Relaxed structures: WTeSe on MoSTe

In the stack, the two sheets are strained by up to about 3% to share a cell.

The stack (Mo7S7Se7Te14W7), relaxed in r2SCAN+rVV10:
42
Lattice="8.9612 0 0 -4.4806 7.7607 0 0 0 24.5781" pbc="T T F"
S 3.84 0.738 7.011
S 0.64 1.849 7.01
S 6.402 2.957 7.011
S 3.199 4.066 7.011
S 0 5.174 7.01
S -3.2 6.282 7.01
S 2.559 7.39 7.011
Mo 0 0 8.47
Mo 5.76 1.108 8.469
Mo 2.561 2.218 8.469
Mo -0.64 3.325 8.468
Mo 5.121 4.435 8.469
Mo 1.92 5.544 8.469
Mo -1.281 6.652 8.469
Te 0.644 1.848 10.347
Te 6.401 2.953 10.35
Te 3.202 4.068 10.347
Te -0.002 5.173 10.342
Te 2.558 7.393 10.349
Te 3.84 0.74 10.351
Te -3.201 6.281 10.35
Se 5.432 0.91 14.09
Se -0.334 2.019 14.095
Se 2.87 3.122 14.094
Se 6.07 4.236 14.092
Se 0.312 5.345 14.099
Se 3.512 6.451 14.093
Se -2.249 7.563 14.091
W 0.31 0.17 15.719
W 3.511 1.278 15.72
W 6.71 2.388 15.721
W 0.95 3.495 15.721
W 4.15 4.604 15.72
W -1.611 5.714 15.72
W 1.592 6.823 15.721
Te 5.431 0.909 17.592
Te -0.33 2.018 17.592
Te 2.87 3.126 17.592
Te 6.071 4.235 17.592
Te 0.31 5.344 17.592
Te 3.511 6.453 17.592
Te -2.25 7.561 17.591
